Relaxed surfaces of Ba6Sn2NH (Fm-3m)

Miller indices refer to the conventional cell with roughly a = 11.2 Å. A slab's termination, or an adsorbate's site, needn't be the most stable one. Unless it was free, the lattice is the bulk crystal's, which may come from another functional.

A (111) slab (24 Ba, 4 H, 4 N and 8 Sn atoms), relaxed in r2SCAN with the first 18 atoms held:
40
Lattice="7.845 0 0 0 13.5879 0 0 0 28.6108" pbc="T T F"
Ba 1.894 1.093 12.649
Ba 5.951 1.093 12.649
Ba 3.922 4.607 12.649
Ba 2.029 7.887 12.649
Ba 5.816 7.887 12.649
Ba 0 11.401 12.649
Sn 0 4.529 12.704
Sn 3.922 11.323 12.704
H 3.922 2.265 14.305
H 0 9.059 14.305
Sn 0 0 15.907
Sn 3.922 6.794 15.907
Ba 1.894 3.436 15.962
Ba 5.951 3.436 15.962
Ba 0 6.716 15.962
Ba 2.029 10.23 15.962
Ba 5.816 10.23 15.962
Ba 3.922 13.51 15.962
H 0 4.539 8.223
Ba 0 2.3 9.502
Ba 1.932 5.656 9.539
Ba 5.913 5.656 9.539
Ba 3.922 9.033 9.679
Ba 1.937 12.454 9.653
Ba 5.908 12.454 9.653
Sn 0 9.096 9.841
Sn 3.922 2.221 9.883
N 0 13.508 10.936
N 3.922 6.877 10.979
N 0 4.447 17.632
N 3.922 11.403 17.675
Sn 0 9.102 18.727
Sn 3.922 2.227 18.77
Ba 0 2.291 18.932
Ba 1.986 12.457 18.957
Ba 5.859 12.457 18.957
Ba 1.991 5.667 19.072
Ba 5.854 5.667 19.072
Ba 3.922 9.023 19.108
H 3.922 6.784 20.388

A (111) slab (12 Ba, 2 H, 2 N and 4 Sn atoms), relaxed in r2SCAN with the first 10 atoms held:
20
Lattice="7.845 0 0 -3.9225 6.794 0 0 0 27.0095" pbc="T T F"
N 0 0 11.103
Ba 1.894 1.093 12.649
Ba 5.951 1.093 12.649
Ba 3.922 4.607 12.649
Sn 0 4.529 12.704
H 3.922 2.265 14.305
Sn 0 0 15.907
Ba -1.894 3.436 15.962
Ba 1.894 3.436 15.962
Ba 0 6.716 15.962
H 0 4.529 8.306
Ba 0 2.284 9.573
Ba -1.944 5.652 9.573
Ba 1.944 5.652 9.573
Sn 3.922 2.265 9.901
N 0 4.529 17.717
Sn 3.922 2.265 18.818
Ba 0 2.292 19.002
Ba -1.938 5.648 19.002
Ba 1.938 5.648 19.002

A (110) slab (18 Ba, 3 H, 3 N and 6 Sn atoms), relaxed in r2SCAN with the first 14 atoms held:
30
Lattice="7.845 0 0 0 11.0945 0 0 0 27.433" pbc="T T F"
Ba 1.894 0 11.688
Ba 5.951 0 11.688
Ba 2.029 5.547 11.822
Ba 5.816 5.547 11.822
H 3.922 0 13.716
Sn 0 2.774 13.716
Ba 3.922 2.869 13.716
N 3.922 5.547 13.716
Ba 3.922 8.226 13.716
Sn 0 8.321 13.716
Ba 2.029 5.547 15.61
Ba 5.816 5.547 15.61
Ba 1.894 0 15.745
Ba 5.951 0 15.745
Ba 2.067 0 8.092
Ba 5.778 0 8.092
N 0 0 9.56
Ba 0 2.843 9.852
Ba 0 8.251 9.852
Sn 3.922 2.481 9.978
H 0 5.547 10.045
Sn 3.922 8.613 9.978
H 0 5.547 17.388
Sn 3.922 2.481 17.455
Sn 3.922 8.613 17.455
Ba 0 2.843 17.581
Ba 0 8.251 17.581
N 0 0 17.873
Ba 2.067 0 19.341
Ba 5.778 0 19.341

A (100) slab (18 Ba, 3 H, 3 N and 6 Sn atoms), relaxed in r2SCAN with the first 10 atoms held:
30
Lattice="7.845 0 0 0 7.845 0 0 0 29.7633" pbc="T T F"
Ba 3.922 3.922 13.447
Sn 3.922 0 13.542
Sn 0 3.922 13.542
Ba 0 0 13.638
N 0 0 16.316
Ba 1.894 1.894 16.316
Ba 5.951 1.894 16.316
H 3.922 3.922 16.316
Ba 1.894 5.951 16.316
Ba 5.951 5.951 16.316
Ba 0 0 7.687
Ba 3.922 3.922 7.916
Sn 3.922 0 8.42
Sn 0 3.922 8.42
H 0 0 10.527
Ba 2.033 2.033 10.747
Ba 5.812 2.033 10.747
Ba 2.033 5.812 10.747
Ba 5.812 5.812 10.747
N 3.922 3.922 10.752
Ba 0 0 19.034
Ba 3.922 3.922 19.129
Sn 3.922 0 19.26
Sn 0 3.922 19.26
N 3.922 3.922 21.653
H 0 0 21.805
Ba 2.071 2.071 21.9
Ba 5.774 2.071 21.9
Ba 2.071 5.774 21.9
Ba 5.774 5.774 21.9

A (311) slab (24 Ba, 4 H, 4 N and 8 Sn atoms), relaxed in r2SCAN with the first 15 atoms held:
40
Lattice="7.845 0 0 -3.9225 13.0095 0 0 0 29.1805" pbc="T T F"
H 3.922 3.548 12.11
Sn 0 11.827 12.946
Ba 3.922 11.867 12.86
Ba 1.894 5.383 12.975
Ba 5.951 5.383 12.975
N 0 7.096 13.783
Sn 0 2.365 14.619
Ba -1.894 8.809 14.59
Ba 1.894 8.809 14.59
Ba 3.922 2.325 14.705
H 3.922 10.644 15.455
Ba 0 5.954 16.205
Sn 3.922 5.913 16.291
Ba -1.894 12.479 16.32
Ba 1.894 12.479 16.32
Ba -0.1 1.659 8.059
Ba -1.669 7.327 8.429
Sn 3.824 1.171 8.462
H -0.251 9.355 8.928
Ba 3.491 4.55 9.226
Ba 1.927 11.363 9.535
Ba -1.955 11.409 9.66
Sn -0.084 4.691 9.918
N 7.759 0.006 10.331
Sn 4.087 8.293 11.246
Ba 5.863 1.686 11.314
Ba 1.788 1.687 11.378
Ba 0.3 8.287 11.362
N 3.893 1.163 17.272
Sn 0.105 9.442 17.772
Ba 1.876 2.789 17.942
Ba 5.868 2.85 17.995
Ba 4.064 9.555 17.976
H -0.007 4.915 18.836
Sn 3.905 12.989 19.308
Ba 2.16 6.848 19.468
Ba -0.052 12.589 19.563
Ba -1.753 7.132 19.937
N 4.004 8.346 20.224
Ba 3.54 10.256 21.604

A (331) slab (30 Ba, 5 H, 5 N and 10 Sn atoms), relaxed in r2SCAN with the first 21 atoms held:
50
Lattice="7.845 0 0 3.9225 17.0978 0 0 0 29.6679" pbc="T T F"
N 3.922 8.099 12.289
Sn 7.845 5.399 12.925
Ba 3.922 5.492 12.903
Ba 5.951 13.964 12.991
Ba 9.739 13.964 12.991
H 3.922 2.7 13.561
Ba 2.029 8.533 14.132
Ba 5.816 8.533 14.132
Sn 0 0 14.198
Ba 7.845 17.005 14.219
N 7.845 14.398 14.834
Ba 7.845 11.791 15.448
Ba 1.894 3.165 15.536
Ba 5.951 3.165 15.536
Sn 3.922 11.698 15.47
H 7.845 8.999 16.107
Sn 3.922 6.299 16.743
Ba 5.951 14.833 16.677
Ba 9.739 14.833 16.677
Ba 7.845 6.207 16.765
N 7.845 3.6 17.379
Ba 2.085 1.382 8.191
Ba 5.76 1.382 8.191
H 7.845 7.044 8.834
Ba 7.845 4.523 9.091
Sn 3.922 4.289 9.406
N 7.845 1.675 9.603
Ba 1.926 7.664 10.47
Ba 5.919 7.664 10.47
Ba 3.922 16.135 10.494
Sn 7.845 16.543 10.556
H 3.922 13.543 11.294
Ba 1.834 2.264 11.701
Ba 6.011 2.264 11.701
Ba 3.922 10.852 11.819
Sn 7.845 10.59 12.015
Sn 3.922 1.155 17.739
Ba 7.845 0.789 17.886
Ba 5.776 9.484 17.923
Ba 9.914 9.484 17.923
H 3.922 15.206 18.406
Ba 1.938 4.035 19.082
Ba 5.907 4.035 19.082
Sn 7.845 12.195 19.199
Ba 3.922 12.66 19.256
N 3.922 9.842 20.048
Sn 7.845 7.298 20.273
Ba 3.922 7.253 20.373
Ba 5.997 10.196 21.525
Ba 9.693 10.196 21.525

A (210) slab (30 Ba, 5 H, 5 N and 10 Sn atoms), relaxed in r2SCAN with the first 14 atoms held:
50
Lattice="11.0945 0 0 -5.5472 12.404 0 0 0 28.204" pbc="T T F"
Ba 0 2.396 12.819
Ba 5.547 2.566 12.904
Sn -2.774 8.683 12.862
Sn 2.774 8.683 12.862
Ba 5.547 11.206 14.017
H 0 4.962 14.102
Ba 2.869 4.962 14.102
N 5.547 4.962 14.102
Ba 8.226 4.962 14.102
Ba 0 11.121 14.187
Sn 2.774 1.24 15.342
Sn 8.321 1.24 15.342
Ba 5.547 7.357 15.3
Ba 0 7.528 15.385
Ba 0.154 4.858 8.361
Sn 2.657 11.263 8.511
Ba 2.673 7.699 8.729
Ba 6.057 1.796 8.867
Ba -0.274 1.108 9.217
N 0.048 7.161 9.284
H 5.554 7.519 9.28
Ba -2.649 7.15 9.407
Ba 0.011 9.78 10.146
Sn 2.764 3.586 10.487
Sn 8.498 3.764 10.545
Ba 5.334 9.89 10.55
H 5.525 0.119 11.383
Ba 5.396 5.983 11.498
N 0.007 0.004 11.638
Ba 2.67 0.11 11.715
Ba 0.286 6.356 11.694
Ba 2.791 12.376 11.797
Ba 2.756 9.952 16.407
Ba -0.286 3.567 16.51
Ba -2.67 9.814 16.489
N -0.007 9.919 16.566
Ba 5.699 3.94 16.706
H 5.569 9.804 16.821
Ba 5.761 0.033 17.654
Sn 2.596 6.16 17.659
Sn -2.764 6.337 17.717
Ba -0.011 0.143 18.058
Ba 2.649 2.773 18.797
H 5.541 2.404 18.924
N -0.048 2.762 18.92
Ba 0.274 8.815 18.987
Ba 5.037 8.128 19.337
Ba 8.422 2.224 19.475
Sn 2.89 11.065 19.693
Ba -0.154 5.065 19.843
